Relaxed structures from a DFT study of these cases:
- solid Gd(C12H22NO2)3 (C12H22NO2 has SMILES CCC(C=C([O-])C(C)(C)C)=NCCOC); molecular crystal, 2 formula units per primitive cell, hypothetical packing copied from the Nd analogue
- gaseous Gd(C12H22NO2)3 (C12H22NO2 has SMILES CCC(C=C([O-])C(C)(C)C)=NCCOC); 2 formula units per primitive cell, hypothetical packing copied from the Nd analogue

They can include metastable forms, forms that only their symmetry keeps from distorting, and reference structures, such as a clean host or a free molecule. Many lattices were held, and may come from another functional.

The crystal (Gd(C12H22NO2)3), relaxed in rev-vdW-DF2 with the lattice free:
{"group": "P-1", "cell": {"a": 11.505, "b": 12.464, "c": 14.4, "alpha": 98.13, "beta": 97.95, "gamma": 103.97}, "sites": [["C", "2i", 0.0043, 0.4457, 0.6836], ["C", "2i", 0.0059, 0.6, 0.814], ["C", "2i", 0.0087, 0.0152, 0.79], ["C", "2i", 0.0374, 0.5973, 0.1579], ["C", "2i", 0.0397, 0.4881, 0.7922], ["C", "2i", 0.0431, 0.0553, 0.1398], ["C", "2i", 0.0709, 0.8072, 0.8841], ["C", "2i", 0.0758, 0.773, 0.643], ["C", "2i", 0.0909, 0.6979, 0.863], ["C", "2i", 0.096, 0.3314, 0.4708], ["C", "2i", 0.1343, 0.0109, 0.4587], ["C", "2i", 0.1532, 0.2925, 0.0016], ["C", "2i", 0.1723, 0.89, 0.9582], ["C", "2i", 0.1749, 0.4975, 0.8231], ["C", "2i", 0.1898, 0.8498, 0.0539], ["C", "2i", 0.1922, 0.1142, 0.7508], ["C", "2i", 0.2342, 0.3683, 0.4885], ["C", "2i", 0.2609, 0.0109, 0.4365], ["C", "2i", 0.2687, 0.8887, 0.4177], ["C", "2i", 0.2863, 0.0729, 0.3527], ["C", "2i", 0.3119, 0.534, 0.4247], ["C", "2i", 0.3138, 0.6083, 0.5187], ["C", "2i", 0.3366, 0.2403, 0.0423], ["C", "2i", 0.3568, 0.594, 0.3536], ["C", "2i", 0.3583, 0.0777, 0.5235], ["C", "2i", 0.3593, 0.0404, 0.2911], ["C", "2i", 0.3685, 0.8862, 0.7638], ["C", "2i", 0.3734, 0.5704, 0.0994], ["C", "2i", 0.3865, 0.547, 0.2698], ["C", "2i", 0.4068, 0.0999, 0.2207], ["C", "2i", 0.4241, 0.3892, 0.7932], ["C", "2i", 0.4329, 0.2469, 0.1279], ["C", "2i", 0.4343, 0.6285, 0.588], ["C", "2i", 0.4442, 0.6198, 0.2016], ["C", "2i", 0.4445, 0.7436, 0.2253], ["C", "2i", 0.4964, 0.9461, 0.8211], ["Gd", "2i", 0.2226, 0.2914, 0.2568], ["H", "2i", 0.0045, 0.0086, 0.0666], ["H", "2i", 0.0168, 0.5702, 0.0797], ["H", "2i", 0.0188, 0.6802, 0.1748], ["H", "2i", 0.0192, 0.3615, 0.6659], ["H", "2i", 0.0195, 0.0348, 0.283], ["H", "2i", 0.0271, 0.9094, 0.2085], ["H", "2i", 0.0576, 0.4052, 0.4777], ["H", "2i", 0.0606, 0.5026, 0.6451], ["H", "2i", 0.0621, 0.9525, 0.4034], ["H", "2i", 0.0629, 0.2788, 0.5228], ["H", "2i", 0.085, 0.3252, 0.0341], ["H", "2i", 0.0921, 0.5597, 0.3412], ["H", "2i", 0.1022, 0.8246, 0.7144], ["H", "2i", 0.1045, 0.8335, 0.0825], ["H", "2i", 0.1067, 0.8241, 0.5896], ["H", "2i", 0.1092, 0.2119, 0.9522], ["H", "2i", 0.1187, 0.7024, 0.6403], ["H", "2i", 0.1194, 0.0953, 0.4633], ["H", "2i", 0.1243, 0.9824, 0.5269], ["H", "2i", 0.1349, 0.607, 0.1827], ["H", "2i", 0.142, 0.0622, 0.15], ["H", "2i", 0.1573, 0.9742, 0.969], ["H", "2i", 0.1618, 0.1924, 0.7513], ["H", "2i", 0.1685, 0.066, 0.677], ["H", "2i", 0.1817, 0.6919, 0.8911], ["H", "2i", 0.1922, 0.4148, 0.803], ["H", "2i", 0.2002, 0.3537, 0.9615], ["H", "2i", 0.205, 0.5243, 0.9009], ["H", "2i", 0.2065, 0.8401, 0.3519], ["H", "2i", 0.2183, 0.7713, 0.0471], ["H", "2i", 0.2324, 0.5574, 0.7876], ["H", "2i", 0.2363, 0.572, 0.5521], ["H", "2i", 0.2425, 0.8477, 0.4775], ["H", "2i", 0.2576, 0.8996, 0.9293], ["H", "2i", 0.2589, 0.9139, 0.1073], ["H", "2i", 0.267, 0.4203, 0.5605], ["H", "2i", 0.2681, 0.2927, 0.4877], ["H", "2i", 0.2776, 0.573, 0.0934], ["H", "2i", 0.2914, 0.1367, 0.7741], ["H", "2i", 0.3003, 0.9272, 0.7874], ["H", "2i", 0.3009, 0.1535, 0.0008], ["H", "2i", 0.3019, 0.6896, 0.5033], ["H", "2i", 0.3405, 0.7972, 0.7714], ["H", "2i", 0.3476, 0.0365, 0.586], ["H", "2i", 0.3505, 0.1643, 0.5422], ["H", "2i", 0.3516, 0.7534, 0.2247], ["H", "2i", 0.3613, 0.8826, 0.4116], ["H", "2i", 0.367, 0.8881, 0.6873], ["H", "2i", 0.3699, 0.3528, 0.7213], ["H", "2i", 0.3745, 0.4823, 0.0794], ["H", "2i", 0.3746, 0.6851, 0.3706], ["H", "2i", 0.3748, 0.2962, 0.9942], ["H", "2i", 0.3797, 0.3442, 0.8449], ["H", "2i", 0.3906, 0.9661, 0.3002], ["H", "2i", 0.4151, 0.6191, 0.0484], ["H", "2i", 0.4228, 0.4778, 0.8097], ["H", "2i", 0.4347, 0.6813, 0.6562], ["H", "2i", 0.4505, 0.0825, 0.5083], ["H", "2i", 0.452, 0.5492, 0.6033], ["H", "2i", 0.4723, 0.3362, 0.1609], ["H", "2i", 0.4829, 0.7882, 0.1709], ["H", "2i", 0.484, 0.9638, 0.1822], ["H", "2i", 0.4885, 0.3283, 0.4425], ["H", "2i", 0.494, 0.7857, 0.8978], ["H", "2i", 0.4995, 0.2145, 0.7047], ["H", "2i", 0.4999, 0.9405, 0.8972], ["N", "2i", 0.0267, 0.1684, 0.1574], ["N", "2i", 0.2757, 0.4233, 0.4115], ["N", "2i", 0.3757, 0.1893, 0.1981], ["O", "2i", 0.0537, 0.2674, 0.3761], ["O", "2i", 0.1073, 0.4061, 0.2147], ["O", "2i", 0.1387, 0.0495, 0.8152], ["O", "2i", 0.2387, 0.2766, 0.0769], ["O", "2i", 0.2431, 0.159, 0.3488], ["O", "2i", 0.3733, 0.4404, 0.2442]]}

A free molecule (36 C, 1 Gd, 66 H, 3 N and 6 O atoms), relaxed in rev-vdW-DF2:
112
pbc="F F F"
H -0.3 -3.917 2.467
H -4.56 1.508 0.158
H 4.057 2.152 -2.178
H 4.042 -4.773 -1.634
H 4.912 -3.273 -2.11
H 3.184 -3.489 -2.557
H 0.423 -3.747 -2.433
H -0.644 -3.922 -0.992
H 1.036 -3.315 -0.795
H 1.395 -0.296 4.002
H -0.244 -0.703 3.386
H -0.016 0.728 4.459
H 3.28 -3.755 4.211
H 1.683 -2.981 4.389
H 3.058 -2.052 3.749
H -5.541 1.082 -3.714
H -3.804 1.473 -3.797
H -4.84 2.307 -2.623
H 4.182 5.638 -0.222
H 2.466 5.178 -0.072
H 3.326 4.891 -1.597
H -3.78 -4.418 2.971
H -2.19 -4.104 3.704
H -2.301 -4.888 2.103
H -4.598 -3.098 0.986
H -3.13 -3.558 0.081
H -3.553 -1.829 0.271
H -4.426 -2.004 3.253
H -3.408 -0.716 2.537
H -2.834 -1.628 3.965
H -2.686 3.277 4.006
H -1.327 2.556 3.083
H -2.757 1.571 3.476
H -4.862 3.729 2.887
H -4.99 2.049 2.317
H -5.121 3.403 1.158
H -2.865 5.155 2.323
H -3.073 4.801 0.585
H -1.511 4.471 1.376
H 1.303 -1.063 -3.808
H 3.061 -1.36 -3.777
H 2.269 -0.925 -5.312
H 1.653 2.674 -4.547
H 0.465 1.352 -4.436
H 1.602 1.415 -5.813
H 4.698 0.583 -3.829
H 4.123 2.198 -4.335
H 4.051 0.834 -5.469
H 2.713 -1.432 -1.387
H 4.405 -1.255 -0.813
H 1.779 -4.502 2.373
H 3.105 -3.56 1.7
H -4.229 -0.722 -2.552
H -5.244 0.148 -1.404
H 4.014 3.486 1.069
H 4.83 3.228 -0.471
H 3.007 -0.091 0.716
H 3.578 -1.541 1.56
H -0.782 0.048 -3.233
H -2.493 -0.35 -3.512
H 0.478 3.304 1.386
H 2.181 3.741 1.676
H -2.244 -2.393 -2.082
H -1.101 -2.38 -3.472
H 2.534 1.605 2.914
H 1.186 2.57 3.614
O 3.549 -3.137 -0.525
O -1.33 -1.043 1.186
O -1.314 2.017 0.616
O 1.156 0.567 -1.976
C -0.185 -2.957 1.965
C -3.496 1.38 -0.035
C 3.132 1.827 -1.705
C 1.169 -2.571 1.69
C -3.168 0.612 -1.194
C 2.853 2.414 -0.432
C -1.338 -2.221 1.712
C -2.599 2.08 0.761
C 2.26 1.041 -2.449
N 1.496 -1.509 0.977
N -1.933 0.288 -1.524
N 1.788 2.12 0.292
O -0.264 -1.959 -1.613
O 0.62 0.914 2.485
C 3.941 -3.688 -1.774
C 0.158 -3.315 -1.449
C 0.43 0.116 3.654
C 2.578 -3.043 3.75
C -4.656 1.339 -3.113
C 3.434 4.88 -0.502
C -2.744 -4.116 2.751
C -3.556 -2.809 0.77
C -3.392 -1.705 3.016
C -2.42 2.582 3.192
C -4.601 3.047 2.062
C -2.601 4.451 1.517
C 2.267 -0.74 -4.226
C 1.494 1.6 -4.732
C 3.929 1.117 -4.411
C 3.42 -1.713 -0.583
C 2.208 -3.488 2.327
C -4.368 0.255 -2.063
C 3.858 3.484 -0.021
C 2.909 -1.191 0.753
C -1.673 -0.409 -2.777
C 1.497 2.896 1.494
C -1.368 -1.874 -2.522
C 1.516 2.004 2.719
C -2.741 -2.741 2.078
C -3.08 3.03 1.874
C 2.515 0.752 -3.943
Gd 0.027 0.303 -0.011
